Relaxed structures from a DFT study of S on Mo's site at the 1/2⟨111⟩ edge dislocation in Mo (Im-3m)

They can include metastable forms and reference structures, such as a clean host or a free molecule. Learned potentials proposed many of the starting structures, and made any amorphous part.

The defect in the dipole's cell (Mo608S), relaxed in PBEsol with the first 430 atoms held:
609
Lattice="39.4671 0 0 0.48 30.9928 -2.5555 0 0 7.6665" pbc="T T T"
Mo 0.737 15.525 -1.279
Mo 19.166 15.548 -1.276
Mo 3.352 15.666 -1.283
Mo 16.553 15.688 -1.271
Mo 5.978 15.79 -1.285
Mo 13.926 15.808 -1.269
Mo 8.623 15.868 -1.281
Mo 11.278 15.875 -1.274
Mo 0.596 20.058 -1.292
Mo 19.305 20.083 -1.265
Mo 3.249 20.169 -1.292
Mo 16.651 20.191 -1.264
Mo 5.921 20.255 -1.288
Mo 8.605 20.305 -1.281
Mo 11.294 20.31 -1.274
Mo 13.979 20.27 -1.267
Mo 3.116 24.606 -1.279
Mo 16.776 24.633 -1.279
Mo 5.853 24.684 -1.278
Mo 8.585 24.732 -1.278
Mo 11.314 24.739 -1.277
Mo 14.043 24.704 -1.277
Mo 39.632 28.833 -1.274
Mo 19.711 28.874 -1.284
Mo 2.982 28.958 -1.275
Mo 16.897 29.002 -1.282
Mo 5.782 29.067 -1.276
Mo 8.563 29.141 -1.276
Mo 14.105 29.103 -1.283
Mo 11.332 29.156 -1.281
Mo 7.921 9.15 -0.061
Mo 0.536 0.027 -0.001
Mo 17.433 0.123 -0.001
Mo 3.369 0.162 -0.002
Mo 6.193 0.287 -0.003
Mo 14.602 0.259 -0.001
Mo 8.998 0.365 -0.001
Mo 11.792 0.355 -0.001
Mo 26 4.092 0.002
Mo 31.499 4.063 -0.003
Mo 34.255 4.121 -0.004
Mo 23.237 4.174 0.003
Mo 37.024 4.211 -0.005
Mo 0.342 4.321 -0.009
Mo 20.457 4.281 0.006
Mo 3.151 4.448 -0.015
Mo 17.654 4.41 0.012
Mo 6.005 4.602 -0.018
Mo 14.806 4.567 0.015
Mo 11.882 4.737 0
Mo 8.942 4.756 -0.001
Mo 26.061 8.509 -0.007
Mo 28.769 8.474 -0.003
Mo 31.477 8.481 0.001
Mo 34.185 8.527 0.005
Mo 23.36 8.578 -0.009
Mo 36.887 8.604 0.007
Mo 20.668 8.673 -0.008
Mo 39.581 8.703 0.005
Mo 2.783 8.817 0
Mo 17.996 8.785 -0.003
Mo 15.368 8.926 0.015
Mo 5.402 8.957 -0.021
Mo 10.372 9.237 0.008
Mo 28.786 12.909 -0.006
Mo 31.459 12.915 0.003
Mo 26.12 12.958 -0.013
Mo 34.122 12.977 0.009
Mo 23.472 13.054 -0.015
Mo 36.768 13.08 0.011
Mo 20.845 13.179 -0.012
Mo 39.395 13.207 0.009
Mo 2.541 13.349 0.006
Mo 18.233 13.32 -0.008
Mo 5.145 13.5 0.004
Mo 15.631 13.474 -0.004
Mo 7.76 13.626 0.002
Mo 13.021 13.609 -0.001
Mo 10.391 13.67 0
Mo 20.969 17.727 0.007
Mo 39.271 17.75 -0.011
Mo 2.426 17.883 -0.013
Mo 18.353 17.864 0.012
Mo 5.066 17.995 -0.012
Mo 15.719 17.981 0.014
Mo 7.724 18.072 -0.007
Mo 10.396 18.096 0.002
Mo 13.065 18.064 0.01
Mo 2.286 22.367 -0.008
Mo 15.813 22.448 0.007
Mo 18.508 22.36 0.006
Mo 4.986 22.452 -0.007
Mo 7.693 22.509 -0.004
Mo 10.401 22.529 0.001
Mo 13.109 22.507 0.004
Mo 2.124 26.756 0.004
Mo 18.688 26.756 -0.007
Mo 4.898 26.854 0.002
Mo 7.657 26.924 0.001
Mo 10.407 26.95 0
Mo 13.156 26.926 -0.003
Mo 15.914 26.857 -0.004
Mo 38.594 30.931 -0.001
Mo 12.836 9.119 0.058
Mo 4.847 6.682 1.25
Mo 7.726 6.818 1.226
Mo 22.242 2.038 1.281
Mo 36.157 2.006 1.274
Mo 38.969 2.127 1.272
Mo 19.421 2.17 1.283
Mo 2.33 2.26 1.269
Mo 16.58 2.319 1.285
Mo 5.179 2.408 1.269
Mo 8.033 2.543 1.271
Mo 13.721 2.477 1.281
Mo 10.875 2.571 1.279
Mo 25.12 6.316 1.276
Mo 27.85 6.268 1.276
Mo 30.578 6.262 1.276
Mo 33.309 6.298 1.277
Mo 22.385 6.396 1.278
Mo 36.044 6.367 1.277
Mo 19.643 6.496 1.283
Mo 38.785 6.46 1.275
Mo 2.066 6.567 1.267
Mo 16.886 6.612 1.296
Mo 14.068 6.742 1.31
Mo 11.056 6.852 1.3
Mo 27.882 10.699 1.27
Mo 30.571 10.69 1.277
Mo 33.258 10.725 1.284
Mo 22.534 10.842 1.262
Mo 25.2 10.752 1.264
Mo 35.934 10.801 1.29
Mo 38.594 10.906 1.29
Mo 1.764 11.03 1.288
Mo 19.887 10.957 1.265
Mo 17.268 11.093 1.27
Mo 4.369 11.178 1.281
Mo 14.681 11.264 1.281
Mo 6.945 11.353 1.271
Mo 12.107 11.42 1.286
Mo 9.524 11.462 1.274
Mo 35.846 15.293 1.283
Mo 22.646 15.356 1.27
Mo 38.463 15.43 1.279
Mo 20.036 15.499 1.276
Mo 1.608 15.573 1.275
Mo 17.425 15.642 1.284
Mo 4.225 15.71 1.271
Mo 6.857 15.822 1.271
Mo 14.804 15.772 1.287
Mo 9.509 15.879 1.276
Mo 12.163 15.86 1.284
Mo 1.477 20.097 1.264
Mo 4.138 20.201 1.263
Mo 14.872 20.248 1.29
Mo 17.538 20.157 1.291
Mo 6.814 20.276 1.27
Mo 9.502 20.311 1.276
Mo 12.19 20.302 1.284
Mo 1.288 24.542 1.279
Mo 4.029 24.635 1.277
Mo 17.689 24.604 1.276
Mo 6.765 24.704 1.276
Mo 9.495 24.739 1.278
Mo 12.223 24.732 1.278
Mo 14.953 24.684 1.278
Mo 1.106 28.876 1.282
Mo 3.917 28.997 1.28
Mo 17.833 28.961 1.272
Mo 6.712 29.097 1.28
Mo 12.255 29.145 1.275
Mo 15.033 29.074 1.272
Mo 9.486 29.154 1.278
Mo 37.95 4.246 2.55
Mo 1.275 4.361 2.545
Mo 4.096 4.495 2.539
Mo 6.971 4.659 2.537
Mo 26.964 8.493 2.55
Mo 21.564 8.639 2.547
Mo 24.26 8.552 2.547
Mo 6.254 9.014 2.521
Mo 8.748 9.203 2.507
Mo 27.007 12.936 2.544
Mo 24.353 13.019 2.54
Mo 21.718 13.135 2.542
Mo 19.102 13.271 2.546
Mo 0.676 17.796 2.544
Mo 3.303 17.923 2.542
Mo 5.95 18.025 2.544
Mo 3.185 22.398 2.547
Mo 5.887 22.475 2.549
Mo 1.48 0.072 2.554
Mo 18.378 0.075 2.554
Mo 4.312 0.206 2.554
Mo 15.544 0.216 2.554
Mo 7.13 0.321 2.553
Mo 12.727 0.331 2.556
Mo 9.93 0.373 2.554
Mo 24.16 4.143 2.558
Mo 26.917 4.074 2.557
Mo 32.417 4.078 2.552
Mo 35.176 4.148 2.552
Mo 21.386 4.243 2.561
Mo 18.592 4.365 2.566
Mo 15.761 4.51 2.57
Mo 12.871 4.684 2.567
Mo 9.923 4.78 2.555
Mo 29.671 8.472 2.554
Mo 32.38 8.492 2.558
Mo 35.087 8.55 2.561
Mo 37.787 8.635 2.562
Mo 1.008 8.739 2.56
Mo 18.882 8.746 2.551
Mo 3.665 8.86 2.552
Mo 16.235 8.876 2.562
Mo 13.665 9.045 2.599
Mo 11.18 9.222 2.593
Mo 29.677 12.905 2.552
Mo 32.348 12.93 2.561
Mo 35.006 13.008 2.566
Mo 37.646 13.12 2.566
Mo 0.801 13.253 2.564
Mo 3.409 13.399 2.561
Mo 16.498 13.422 2.551
Mo 6.015 13.547 2.559
Mo 13.892 13.569 2.553
Mo 8.635 13.652 2.557
Mo 11.269 13.661 2.556
Mo 19.227 17.82 2.566
Mo 16.6 17.945 2.569
Mo 13.952 18.041 2.567
Mo 8.614 18.086 2.55
Mo 11.287 18.092 2.56
Mo 16.712 22.421 2.562
Mo 8.596 22.52 2.553
Mo 11.304 22.526 2.557
Mo 14.012 22.491 2.56
Mo 3.05 26.791 2.558
Mo 16.837 26.826 2.55
Mo 5.819 26.882 2.557
Mo 8.574 26.938 2.556
Mo 11.323 26.948 2.554
Mo 14.074 26.907 2.552
Mo 39.539 30.976 2.555
Mo 37.092 2.045 3.829
Mo 20.364 2.124 3.837
Mo 0.443 2.17 3.827
Mo 3.277 2.308 3.824
Mo 17.53 2.267 3.84
Mo 14.674 2.425 3.839
Mo 6.132 2.458 3.825
Mo 8.98 2.568 3.826
Mo 11.822 2.555 3.837
Mo 26.031 6.296 3.831
Mo 28.759 6.262 3.831
Mo 31.488 6.269 3.831
Mo 34.22 6.318 3.832
Mo 23.297 6.366 3.832
Mo 36.957 6.397 3.832
Mo 0.233 6.494 3.828
Mo 20.558 6.461 3.835
Mo 2.987 6.605 3.816
Mo 17.809 6.572 3.845
Mo 5.788 6.724 3.801
Mo 8.73 6.847 3.791
Mo 26.093 10.73 3.821
Mo 28.778 10.691 3.827
Mo 31.467 10.697 3.834
Mo 34.152 10.747 3.842
Mo 23.421 10.809 3.817
Mo 36.823 10.834 3.845
Mo 20.767 10.916 3.819
Mo 39.476 10.945 3.845
Mo 18.138 11.045 3.824
Mo 2.636 11.076 3.842
Mo 5.231 11.236 3.833
Mo 15.54 11.203 3.832
Mo 7.805 11.399 3.826
Mo 12.967 11.376 3.841
Mo 10.387 11.468 3.835
Mo 36.719 15.337 3.837
Mo 20.905 15.451 3.829
Mo 39.334 15.478 3.833
Mo 2.48 15.62 3.828
Mo 18.296 15.595 3.837
Mo 15.679 15.732 3.841
Mo 5.101 15.752 3.825
Mo 7.739 15.848 3.828
Mo 13.045 15.837 3.841
Mo 10.394 15.881 3.835
Mo 2.362 20.134 3.819
Mo 18.423 20.121 3.846
Mo 5.028 20.23 3.821
Mo 15.762 20.221 3.846
Mo 7.709 20.293 3.827
Mo 10.398 20.313 3.834
Mo 13.085 20.288 3.841
Mo 2.202 24.575 3.833
Mo 18.602 24.572 3.83
Mo 4.942 24.661 3.832
Mo 7.675 24.72 3.832
Mo 10.405 24.741 3.833
Mo 13.133 24.72 3.833
Mo 15.864 24.66 3.832
Mo 2.045 28.918 3.836
Mo 18.771 28.919 3.827
Mo 4.851 29.034 3.835
Mo 15.964 29.04 3.828
Mo 7.638 29.122 3.835
Mo 13.179 29.128 3.829
Mo 10.409 29.159 3.832
Mo 15.018 6.695 3.86
Mo 12.106 6.833 3.881
Mo 19.324 0.027 5.11
Mo 2.425 0.117 5.11
Mo 5.254 0.248 5.109
Mo 16.488 0.17 5.109
Mo 8.065 0.348 5.109
Mo 13.663 0.298 5.111
Mo 10.86 0.369 5.109
Mo 25.081 4.116 5.113
Mo 27.834 4.061 5.111
Mo 30.582 4.054 5.108
Mo 33.335 4.097 5.107
Mo 22.313 4.207 5.115
Mo 36.099 4.179 5.106
Mo 19.526 4.322 5.119
Mo 38.878 4.283 5.103
Mo 2.211 4.403 5.099
Mo 5.047 4.546 5.093
Mo 16.71 4.458 5.126
Mo 13.843 4.626 5.127
Mo 7.948 4.712 5.099
Mo 10.895 4.772 5.108
Mo 25.16 8.528 5.103
Mo 27.866 8.482 5.106
Mo 30.574 8.474 5.11
Mo 33.283 8.508 5.114
Mo 22.462 8.607 5.102
Mo 35.988 8.576 5.117
Mo 19.774 8.708 5.104
Mo 38.685 8.668 5.117
Mo 1.898 8.776 5.114
Mo 17.114 8.829 5.112
Mo 4.54 8.907 5.101
Mo 14.512 8.981 5.139
Mo 7.095 9.082 5.061
Mo 9.574 9.234 5.087
Mo 27.895 12.919 5.101
Mo 30.568 12.907 5.111
Mo 25.235 12.986 5.096
Mo 33.236 12.951 5.118
Mo 35.888 13.042 5.121
Mo 22.594 13.093 5.096
Mo 19.972 13.224 5.099
Mo 38.521 13.163 5.121
Mo 1.672 13.3 5.119
Mo 4.277 13.45 5.115
Mo 17.365 13.37 5.104
Mo 14.762 13.523 5.107
Mo 6.886 13.59 5.114
Mo 12.146 13.64 5.111
Mo 9.513 13.667 5.112
Mo 38.4 17.703 5.101
Mo 1.55 17.84 5.099
Mo 20.099 17.774 5.12
Mo 17.478 17.906 5.124
Mo 4.184 17.96 5.098
Mo 14.837 18.013 5.123
Mo 6.836 18.051 5.101
Mo 9.504 18.094 5.109
Mo 12.177 18.081 5.118
Mo 1.388 22.334 5.103
Mo 4.085 22.426 5.103
Mo 17.611 22.392 5.118
Mo 6.79 22.494 5.105
Mo 9.499 22.527 5.11
Mo 12.207 22.519 5.113
Mo 14.913 22.471 5.117
Mo 1.196 26.72 5.116
Mo 3.974 26.824 5.113
Mo 17.761 26.792 5.105
Mo 6.739 26.905 5.112
Mo 9.491 26.947 5.111
Mo 12.239 26.94 5.108
Mo 14.993 26.884 5.107
Mo 20.75 30.972 5.11
Mo 12.011 9.179 5.168
Mo 6.746 6.771 6.35
Mo 21.304 2.08 6.392
Mo 38.03 2.085 6.383
Mo 1.385 2.214 6.382
Mo 18.477 2.218 6.394
Mo 4.227 2.357 6.38
Mo 15.628 2.372 6.396
Mo 7.084 2.505 6.384
Mo 12.77 2.521 6.391
Mo 9.927 2.575 6.386
Mo 24.209 6.34 6.387
Mo 26.94 6.28 6.386
Mo 29.668 6.26 6.387
Mo 32.398 6.281 6.387
Mo 35.132 6.341 6.387
Mo 21.472 6.427 6.389
Mo 37.871 6.428 6.387
Mo 1.149 6.53 6.381
Mo 18.727 6.533 6.397
Mo 3.913 6.644 6.367
Mo 15.956 6.653 6.412
Mo 13.098 6.794 6.433
Mo 9.837 6.851 6.375
Mo 26.987 10.712 6.378
Mo 29.674 10.688 6.385
Mo 32.363 10.709 6.392
Mo 24.31 10.779 6.374
Mo 35.044 10.772 6.399
Mo 21.649 10.878 6.373
Mo 37.71 10.868 6.401
Mo 0.888 10.987 6.401
Mo 19.011 11 6.377
Mo 3.505 11.125 6.396
Mo 16.403 11.146 6.383
Mo 6.089 11.297 6.385
Mo 13.826 11.325 6.396
Mo 8.665 11.438 6.381
Mo 11.248 11.452 6.396
Mo 21.775 15.403 6.383
Mo 37.592 15.383 6.391
Mo 27.11 19.634 -1.284
Mo 29.691 19.569 -1.29
Mo 32.253 19.638 -1.284
Mo 24.529 19.793 -1.274
Mo 34.845 19.76 -1.28
Mo 21.931 19.95 -1.268
Mo 37.441 19.922 -1.29
Mo 27.876 24.124 -1.297
Mo 25.032 24.302 -1.308
Mo 34.314 24.268 -1.252
Mo 22.257 24.427 -1.294
Mo 37.099 24.395 -1.265
Mo 0.376 24.508 -1.275
Mo 19.513 24.537 -1.281
Mo 28.251 28.438 -1.283
Mo 31.084 28.41 -1.274
Mo 33.936 28.532 -1.271
Mo 25.393 28.578 -1.288
Mo 22.541 28.734 -1.287
Mo 36.798 28.697 -1.27
Mo 31.431 24.154 -1.214
Mo 28.751 4.05 0
Mo 26.187 17.437 0.005
Mo 28.807 17.357 0
Mo 31.435 17.367 -0.004
Mo 34.05 17.463 -0.009
Mo 23.576 17.575 0.004
Mo 36.662 17.6 -0.007
Mo 28.891 21.788 -0.009
Mo 31.333 21.799 0.028
Mo 26.39 21.943 -0.028
Mo 33.839 21.976 0.015
Mo 23.826 22.119 -0.005
Mo 36.421 22.135 -0.002
Mo 21.185 22.251 0.004
Mo 39.071 22.262 -0.007
Mo 30.151 26.198 -0.02
Mo 27.181 26.318 -0.039
Mo 33.115 26.341 0.041
Mo 24.301 26.494 -0.016
Mo 35.986 26.508 0.015
Mo 21.478 26.636 -0.012
Mo 38.802 26.643 0.009
Mo 30.145 30.615 -0.002
Mo 27.351 30.662 -0.002
Mo 32.937 30.667 0.001
Mo 24.53 30.786 -0.002
Mo 35.759 30.795 0
Mo 21.695 30.926 -0.002
Mo 25.977 24.249 1.24
Mo 28.941 24.167 1.236
Mo 27.822 1.85 1.279
Mo 30.587 1.84 1.276
Mo 25.043 1.925 1.28
Mo 33.358 1.899 1.274
Mo 27.913 15.144 1.274
Mo 30.564 15.133 1.277
Mo 25.272 15.23 1.268
Mo 33.211 15.185 1.282
Mo 27.98 19.605 1.277
Mo 30.543 19.572 1.287
Mo 25.39 19.732 1.275
Mo 33.127 19.654 1.28
Mo 35.709 19.819 1.27
Mo 22.801 19.901 1.286
Mo 20.182 20.039 1.289
Mo 38.313 19.969 1.264
Mo 32.434 24.146 1.298
Mo 35.248 24.314 1.296
Mo 23.174 24.385 1.258
Mo 38.015 24.436 1.289
Mo 20.426 24.502 1.272
Mo 29.203 28.405 1.268
Mo 32.036 28.44 1.285
Mo 26.35 28.522 1.268
Mo 34.896 28.592 1.287
Mo 23.491 28.686 1.268
Mo 37.745 28.744 1.284
Mo 20.651 28.83 1.27
Mo 34.923 17.503 2.548
Mo 37.531 17.65 2.547
Mo 27.217 21.867 2.51
Mo 24.69 22.067 2.544
Mo 0.496 22.298 2.547
Mo 28.121 26.3 2.527
Mo 25.247 26.439 2.532
Mo 22.415 26.59 2.542
Mo 19.614 26.719 2.547
Mo 29.667 4.048 2.554
Mo 27.059 17.401 2.558
Mo 29.684 17.351 2.557
Mo 32.307 17.388 2.552
Mo 24.443 17.523 2.559
Mo 21.839 17.676 2.562
Mo 32.182 21.822 2.577
Mo 29.703 21.92 2.598
Mo 34.693 22.035 2.566
Mo 22.07 22.211 2.558
Mo 37.299 22.182 2.551
Mo 19.401 22.324 2.562
Mo 31.105 26.133 2.588
Mo 34.074 26.394 2.577
Mo 36.93 26.556 2.569
Mo 39.735 26.683 2.562
Mo 28.286 30.635 2.554
Mo 31.072 30.617 2.556
Mo 25.475 30.738 2.555
Mo 33.873 30.705 2.557
Mo 36.703 30.841 2.555
Mo 22.641 30.878 2.554
S 29.734 24.315 3.566
Mo 28.744 1.839 3.833
Mo 25.973 1.893 3.836
Mo 31.509 1.854 3.831
Mo 34.288 1.931 3.83
Mo 23.178 1.998 3.836
Mo 28.797 15.133 3.829
Mo 31.447 15.14 3.836
Mo 26.151 15.196 3.826
Mo 34.09 15.217 3.838
Mo 23.521 15.311 3.825
Mo 28.836 19.588 3.823
Mo 31.398 19.61 3.844
Mo 26.242 19.668 3.828
Mo 33.99 19.696 3.834
Mo 23.666 19.848 3.838
Mo 36.572 19.871 3.824
Mo 21.058 19.996 3.844
Mo 39.188 20.014 3.819
Mo 26.922 24.187 3.785
Mo 24.112 24.345 3.807
Mo 21.338 24.465 3.824
Mo 38.931 24.472 3.837
Mo 30.147 28.389 3.834
Mo 27.305 28.473 3.833
Mo 32.977 28.476 3.834
Mo 24.441 28.631 3.824
Mo 35.847 28.644 3.84
Mo 21.595 28.783 3.824
Mo 38.69 28.789 3.838
Mo 33.371 24.209 3.876
Mo 36.161 24.358 3.852
Mo 27.932 17.374 5.112
Mo 30.559 17.358 5.108
Mo 33.179 17.423 5.105
Mo 25.314 17.478 5.116
Mo 35.795 17.548 5.104
Mo 22.707 17.624 5.116
Mo 28.043 21.787 5.094
Mo 32.999 21.917 5.147
Mo 25.547 22.013 5.091
Mo 30.514 21.977 5.084
Mo 35.553 22.084 5.116
Mo 22.951 22.167 5.11
Mo 38.183 22.226 5.103
Mo 20.295 22.288 5.116
Mo 29.177 26.153 5.093
Mo 32.174 26.27 5.141
Mo 26.21 26.378 5.092
Mo 23.352 26.544 5.093
Mo 35.042 26.456 5.131
Mo 37.867 26.599 5.12
Mo 20.545 26.678 5.1
Mo 29.218 30.616 5.108
Mo 32.002 30.64 5.112
Mo 26.415 30.698 5.108
Mo 34.814 30.746 5.111
Mo 23.586 30.831 5.11
Mo 37.649 30.886 5.11
Mo 29.665 1.834 6.387
Mo 26.898 1.87 6.392
Mo 32.432 1.874 6.384
Mo 24.112 1.96 6.391
Mo 35.22 1.967 6.386
Mo 29.68 15.13 6.387
Mo 27.031 15.168 6.381
Mo 32.33 15.158 6.39
Mo 24.395 15.268 6.38
Mo 34.968 15.252 6.394
